Relaxed structures from a DFT study of SiCl adsorbed on Co/Si-terminated CoSi(100)

They can include metastable forms and reference structures, such as a clean host or a free molecule. Learned potentials proposed many of the starting structures, and made any amorphous part.

A slab (ClCo48Si49), relaxed in rev-vdW-DF2 with the first 48 atoms held:
98
Lattice="12.4992 0 0 -3.1248 9.3744 0 0 0 22.5" pbc="T T F"
Co 0 2.219 6
Co 6.25 2.219 6
Co 3.125 5.344 6
Co 9.374 5.344 6
Co 0 8.469 6
Co 6.25 8.469 6
Si 0.983 0 6.055
Si 7.232 0 6.055
Si 4.107 3.125 6.055
Si 10.357 3.125 6.055
Si 0.983 6.25 6.055
Si 7.232 6.25 6.055
Si 4.687 0.58 6.874
Si 10.937 0.58 6.874
Co 2.468 1.562 6.929
Co 8.718 1.562 6.929
Si 1.562 3.704 6.874
Si 7.812 3.704 6.874
Co -0.657 4.687 6.929
Co 5.593 4.687 6.929
Si -1.562 6.829 6.874
Si 4.687 6.829 6.874
Co 2.468 7.812 6.929
Co 8.718 7.812 6.929
Co 4.687 2.468 8.21
Co 10.937 2.468 8.21
Co 1.562 5.593 8.21
Co 7.812 5.593 8.21
Co -1.562 8.718 8.21
Co 4.687 8.718 8.21
Si 0.58 1.562 8.264
Si 6.829 1.562 8.264
Si 3.704 4.687 8.264
Si 9.954 4.687 8.264
Si 0.58 7.812 8.264
Si 6.829 7.812 8.264
Co 5.344 0 9.139
Co 11.594 0 9.139
Si 3.125 0.983 9.084
Si 9.374 0.983 9.084
Co 2.219 3.125 9.139
Co 8.469 3.125 9.139
Si 0 4.107 9.084
Si 6.25 4.107 9.084
Co -0.906 6.25 9.139
Co 5.344 6.25 9.139
Si 3.125 7.232 9.084
Si 9.374 7.232 9.084
Co 0.024 2.218 10.409
Co 6.26 2.22 10.425
Co 3.132 5.335 10.431
Co 9.386 5.363 10.425
Co 0.019 8.463 10.422
Co 6.258 8.457 10.425
Si 4.111 3.123 10.502
Si 10.361 3.142 10.454
Si 0.978 6.238 10.507
Si 7.232 6.255 10.499
Si -2.133 9.373 10.484
Si 4.103 9.368 10.496
Si 10.947 0.542 11.294
Si 4.701 0.57 11.304
Co 2.503 1.534 11.298
Co 8.712 1.556 11.304
Si 1.557 3.687 11.319
Si 7.831 3.697 11.313
Co -0.646 4.655 11.341
Co 5.618 4.651 11.328
Si -1.544 6.836 11.307
Si 4.695 6.804 11.307
Co 2.482 7.777 11.314
Co 8.727 7.816 11.354
Co 10.981 2.424 12.514
Co 4.755 2.49 12.63
Co 1.588 5.592 12.628
Co 7.84 5.614 12.616
Co 4.725 8.715 12.616
Co -1.508 8.758 12.606
Si 0.608 1.546 12.781
Si 3.716 4.656 12.844
Si 9.959 4.752 12.765
Si 6.881 1.562 12.885
Si 0.612 7.792 12.866
Si 6.865 7.775 12.865
Si 9.397 0.902 13.398
Co 2.198 3.054 13.415
Co -0.937 6.227 13.412
Co 5.333 6.178 13.419
Co 2.223 9.324 13.397
Si 3.228 0.945 13.466
Co 8.59 3.056 13.473
Si 6.386 4.056 13.499
Si 3.206 7.172 13.468
Si 9.468 7.239 13.512
Co 8.431 9.343 13.533
Si 0.047 4.047 13.613
Si 10.586 2.954 14.77
Cl 11.544 0.88 15.655

A slab (ClCo48Si49), relaxed in rev-vdW-DF2 with the first 48 atoms held:
98
Lattice="12.4992 0 0 -3.1248 9.3744 0 0 0 22.5" pbc="T T F"
Co 0 2.219 6
Co 6.25 2.219 6
Co 3.125 5.344 6
Co 9.374 5.344 6
Co 0 8.469 6
Co 6.25 8.469 6
Si 0.983 0 6.055
Si 7.232 0 6.055
Si 4.107 3.125 6.055
Si 10.357 3.125 6.055
Si 0.983 6.25 6.055
Si 7.232 6.25 6.055
Si 4.687 0.58 6.874
Si 10.937 0.58 6.874
Co 2.468 1.562 6.929
Co 8.718 1.562 6.929
Si 1.562 3.704 6.874
Si 7.812 3.704 6.874
Co -0.657 4.687 6.929
Co 5.593 4.687 6.929
Si -1.562 6.829 6.874
Si 4.687 6.829 6.874
Co 2.468 7.812 6.929
Co 8.718 7.812 6.929
Co 4.687 2.468 8.21
Co 10.937 2.468 8.21
Co 1.562 5.593 8.21
Co 7.812 5.593 8.21
Co -1.562 8.718 8.21
Co 4.687 8.718 8.21
Si 0.58 1.562 8.264
Si 6.829 1.562 8.264
Si 3.704 4.687 8.264
Si 9.954 4.687 8.264
Si 0.58 7.812 8.264
Si 6.829 7.812 8.264
Co 5.344 0 9.139
Co 11.594 0 9.139
Si 3.125 0.983 9.084
Si 9.374 0.983 9.084
Co 2.219 3.125 9.139
Co 8.469 3.125 9.139
Si 0 4.107 9.084
Si 6.25 4.107 9.084
Co -0.906 6.25 9.139
Co 5.344 6.25 9.139
Si 3.125 7.232 9.084
Si 9.374 7.232 9.084
Co 0.016 2.219 10.426
Co 6.256 2.215 10.425
Co 3.134 5.344 10.422
Co 9.396 5.345 10.413
Co 0.005 8.462 10.43
Co 6.261 8.477 10.41
Si 7.228 0.006 10.479
Si 4.105 3.129 10.503
Si 10.362 3.131 10.49
Si 0.984 6.249 10.503
Si 7.236 6.25 10.484
Si -2.148 9.367 10.503
Si 4.69 0.562 11.306
Si 10.956 0.595 11.298
Co 2.478 1.532 11.313
Co 8.737 1.539 11.304
Si 1.577 3.701 11.303
Si 7.816 3.665 11.292
Co -0.627 4.667 11.309
Co 5.602 4.68 11.332
Si -1.569 6.816 11.32
Si 4.695 6.822 11.299
Co 2.487 7.78 11.324
Co 8.719 7.78 11.354
Co 4.724 2.474 12.615
Co 10.983 2.514 12.614
Co 7.89 5.529 12.576
Co 1.64 5.62 12.631
Co -1.534 8.733 12.622
Co 4.702 8.75 12.582
Si 6.814 7.92 12.739
Si 6.857 1.536 12.847
Si 10.004 4.667 12.841
Si 0.598 7.791 12.84
Si 0.608 1.554 12.859
Si 3.777 4.692 12.905
Co 2.227 3.082 13.393
Co 8.441 3.078 13.422
Co -0.917 6.196 13.419
Co 2.211 9.309 13.418
Co 8.433 9.363 13.416
Si 3.21 0.935 13.47
Si 9.456 0.982 13.482
Si 6.301 4.035 13.492
Si 0.112 4.082 13.471
Co 5.458 6.234 13.458
Si 3.259 7.199 13.505
Si 9.436 7.208 13.582
Si 7.353 6.253 14.688
Cl 7.909 5.5 16.56

A slab (ClCo48Si49), relaxed in rev-vdW-DF2 with the first 48 atoms held:
98
Lattice="12.4992 0 0 -3.1248 9.3744 0 0 0 22.5" pbc="T T F"
Co 0 2.219 6
Co 6.25 2.219 6
Co 3.125 5.344 6
Co 9.374 5.344 6
Co 0 8.469 6
Co 6.25 8.469 6
Si 0.983 0 6.055
Si 7.232 0 6.055
Si 4.107 3.125 6.055
Si 10.357 3.125 6.055
Si 0.983 6.25 6.055
Si 7.232 6.25 6.055
Si 4.687 0.58 6.874
Si 10.937 0.58 6.874
Co 2.468 1.562 6.929
Co 8.718 1.562 6.929
Si 1.562 3.704 6.874
Si 7.812 3.704 6.874
Co -0.657 4.687 6.929
Co 5.593 4.687 6.929
Si -1.562 6.829 6.874
Si 4.687 6.829 6.874
Co 2.468 7.812 6.929
Co 8.718 7.812 6.929
Co 4.687 2.468 8.21
Co 10.937 2.468 8.21
Co 1.562 5.593 8.21
Co 7.812 5.593 8.21
Co -1.562 8.718 8.21
Co 4.687 8.718 8.21
Si 0.58 1.562 8.264
Si 6.829 1.562 8.264
Si 3.704 4.687 8.264
Si 9.954 4.687 8.264
Si 0.58 7.812 8.264
Si 6.829 7.812 8.264
Co 5.344 0 9.139
Co 11.594 0 9.139
Si 3.125 0.983 9.084
Si 9.374 0.983 9.084
Co 2.219 3.125 9.139
Co 8.469 3.125 9.139
Si 0 4.107 9.084
Si 6.25 4.107 9.084
Co -0.906 6.25 9.139
Co 5.344 6.25 9.139
Si 3.125 7.232 9.084
Si 9.374 7.232 9.084
Co 0.011 2.228 10.431
Co 6.257 2.213 10.427
Co 3.137 5.333 10.424
Co 9.387 5.346 10.424
Co 0.025 8.471 10.414
Co 6.266 8.465 10.428
Si 0.986 0.023 10.45
Si 7.238 0 10.494
Si 4.102 3.114 10.507
Si 10.36 3.134 10.501
Si 0.992 6.24 10.486
Si 7.231 6.243 10.494
Si 4.689 0.57 11.317
Si 10.957 0.571 11.329
Co 2.487 1.534 11.332
Co 8.741 1.53 11.311
Si 1.563 3.694 11.32
Si 7.821 3.68 11.304
Co 5.606 4.649 11.317
Co -0.654 4.696 11.341
Si -1.544 6.816 11.285
Si 4.7 6.812 11.304
Co 2.512 7.78 11.295
Co 8.718 7.809 11.313
Co -1.523 8.706 12.53
Co 4.718 2.47 12.632
Co 10.984 2.498 12.619
Co 1.603 5.608 12.614
Co 7.851 5.582 12.608
Co 4.754 8.742 12.619
Si 0.654 7.79 12.747
Si 0.594 1.552 12.792
Si 6.861 7.787 12.848
Si 6.854 1.542 12.852
Si 3.724 4.654 12.851
Si 10.021 4.658 12.913
Co 2.178 3.072 13.431
Co 8.473 3.059 13.407
Co 5.341 6.186 13.402
Si 9.424 7.107 13.385
Co 2.224 9.304 13.402
Si 9.492 0.945 13.464
Si 6.34 4.042 13.472
Si 0.068 4.126 13.53
Co -0.921 6.318 13.508
Si 3.232 7.191 13.472
Co 8.523 9.239 13.504
Si 3.192 0.914 13.596
Si -1.086 8.305 14.823
Cl 9.327 9.181 15.667

A slab (ClCo48Si49), relaxed in rev-vdW-DF2 with the first 48 atoms held:
98
Lattice="12.4992 0 0 -3.1248 9.3744 0 0 0 22.5" pbc="T T F"
Co 0 2.219 6
Co 6.25 2.219 6
Co 3.125 5.344 6
Co 9.374 5.344 6
Co 0 8.469 6
Co 6.25 8.469 6
Si 0.983 0 6.055
Si 7.232 0 6.055
Si 4.107 3.125 6.055
Si 10.357 3.125 6.055
Si 0.983 6.25 6.055
Si 7.232 6.25 6.055
Si 4.687 0.58 6.874
Si 10.937 0.58 6.874
Co 2.468 1.562 6.929
Co 8.718 1.562 6.929
Si 1.562 3.704 6.874
Si 7.812 3.704 6.874
Co -0.657 4.687 6.929
Co 5.593 4.687 6.929
Si -1.562 6.829 6.874
Si 4.687 6.829 6.874
Co 2.468 7.812 6.929
Co 8.718 7.812 6.929
Co 4.687 2.468 8.21
Co 10.937 2.468 8.21
Co 1.562 5.593 8.21
Co 7.812 5.593 8.21
Co -1.562 8.718 8.21
Co 4.687 8.718 8.21
Si 0.58 1.562 8.264
Si 6.829 1.562 8.264
Si 3.704 4.687 8.264
Si 9.954 4.687 8.264
Si 0.58 7.812 8.264
Si 6.829 7.812 8.264
Co 5.344 0 9.139
Co 11.594 0 9.139
Si 3.125 0.983 9.084
Si 9.374 0.983 9.084
Co 2.219 3.125 9.139
Co 8.469 3.125 9.139
Si 0 4.107 9.084
Si 6.25 4.107 9.084
Co -0.906 6.25 9.139
Co 5.344 6.25 9.139
Si 3.125 7.232 9.084
Si 9.374 7.232 9.084
Co 0.006 2.219 10.438
Co 6.267 2.216 10.43
Co 3.137 5.339 10.422
Co 9.386 5.349 10.432
Co 0.009 8.464 10.422
Co 6.263 8.464 10.417
Si 0.981 0.001 10.495
Si 7.232 0 10.487
Si 4.112 3.126 10.492
Si 10.356 3.134 10.481
Si 7.236 6.248 10.497
Si 0.982 6.252 10.491
Si 4.691 0.568 11.301
Si 10.935 0.582 11.31
Co 2.497 1.536 11.3
Co 8.743 1.54 11.317
Si 1.571 3.7 11.3
Si 7.829 3.689 11.318
Co -0.641 4.667 11.315
Co 5.622 4.653 11.315
Si -1.562 6.825 11.31
Si 4.698 6.801 11.297
Co 2.485 7.785 11.309
Co 8.722 7.809 11.333
Co 4.733 2.49 12.608
Co 10.999 2.504 12.649
Co 1.617 5.623 12.604
Co 7.865 5.608 12.621
Co -1.522 8.734 12.616
Co 4.708 8.701 12.594
Si 0.664 1.534 12.833
Si 6.842 1.563 12.841
Si 3.742 4.675 12.845
Si 9.984 4.699 12.841
Si 0.609 7.801 12.84
Si 6.871 7.78 12.84
Co 2.218 3.081 13.398
Co 8.491 3.058 13.443
Co -0.914 6.208 13.413
Co 5.349 6.188 13.404
Co 2.211 9.323 13.4
Si 9.289 0.847 13.47
Si 3.223 0.953 13.48
Si 0.115 4.09 13.479
Si 6.36 4.062 13.488
Si 3.214 7.182 13.474
Si 9.462 7.214 13.52
Co 8.478 9.356 13.467
Si 11.071 1.693 14.731
Cl 11.18 2.531 16.613

A slab (ClCo48Si49), relaxed in rev-vdW-DF2 with the first 48 atoms held:
98
Lattice="12.4992 0 0 -3.1248 9.3744 0 0 0 22.5" pbc="T T F"
Co 0 2.219 6
Co 6.25 2.219 6
Co 3.125 5.344 6
Co 9.374 5.344 6
Co 0 8.469 6
Co 6.25 8.469 6
Si 0.983 0 6.055
Si 7.232 0 6.055
Si 4.107 3.125 6.055
Si 10.357 3.125 6.055
Si 0.983 6.25 6.055
Si 7.232 6.25 6.055
Si 4.687 0.58 6.874
Si 10.937 0.58 6.874
Co 2.468 1.562 6.929
Co 8.718 1.562 6.929
Si 1.562 3.704 6.874
Si 7.812 3.704 6.874
Co -0.657 4.687 6.929
Co 5.593 4.687 6.929
Si -1.562 6.829 6.874
Si 4.687 6.829 6.874
Co 2.468 7.812 6.929
Co 8.718 7.812 6.929
Co 4.687 2.468 8.21
Co 10.937 2.468 8.21
Co 1.562 5.593 8.21
Co 7.812 5.593 8.21
Co -1.562 8.718 8.21
Co 4.687 8.718 8.21
Si 0.58 1.562 8.264
Si 6.829 1.562 8.264
Si 3.704 4.687 8.264
Si 9.954 4.687 8.264
Si 0.58 7.812 8.264
Si 6.829 7.812 8.264
Co 5.344 0 9.139
Co 11.594 0 9.139
Si 3.125 0.983 9.084
Si 9.374 0.983 9.084
Co 2.219 3.125 9.139
Co 8.469 3.125 9.139
Si 0 4.107 9.084
Si 6.25 4.107 9.084
Co -0.906 6.25 9.139
Co 5.344 6.25 9.139
Si 3.125 7.232 9.084
Si 9.374 7.232 9.084
Co 0.012 2.237 10.43
Co 6.262 2.204 10.428
Co 3.143 5.336 10.442
Co 9.389 5.337 10.426
Co -0.01 8.469 10.392
Co 6.264 8.46 10.419
Si 0.968 0.023 10.468
Si 4.112 3.116 10.498
Si 10.357 3.135 10.505
Si 0.998 6.23 10.496
Si 7.238 6.237 10.494
Si 4.108 9.365 10.5
Si 4.709 0.569 11.313
Si 10.933 0.576 11.303
Co 8.727 1.526 11.32
Co 2.48 1.552 11.299
Si 1.577 3.708 11.313
Si 7.827 3.677 11.306
Co 5.627 4.64 11.31
Co -0.638 4.692 11.348
Si -1.58 6.81 11.318
Si 4.724 6.812 11.287
Co 2.505 7.776 11.34
Co 8.725 7.79 11.301
Co 4.723 2.452 12.623
Co 10.975 2.493 12.616
Co 7.889 5.6 12.613
Si 0.486 7.893 12.556
Co 4.745 8.727 12.622
Co -1.585 8.771 12.571
Co 1.644 5.633 12.682
Si 0.603 1.56 12.849
Si 6.877 7.801 12.839
Si 6.828 1.485 12.892
Si 3.775 4.64 12.864
Si 10.014 4.679 12.903
Co 2.21 3.085 13.418
Co 8.461 3.057 13.405
Co 5.42 6.161 13.377
Co 8.454 9.335 13.41
Si 9.468 0.939 13.482
Si 3.15 0.966 13.486
Si 0.099 4.044 13.473
Si 6.367 4.03 13.464
Co -0.842 6.236 13.507
Si 3.392 7.124 13.509
Si 9.445 7.214 13.461
Co 2.079 9.219 13.523
Si 1.323 7.168 14.586
Cl -0.318 6.626 15.905
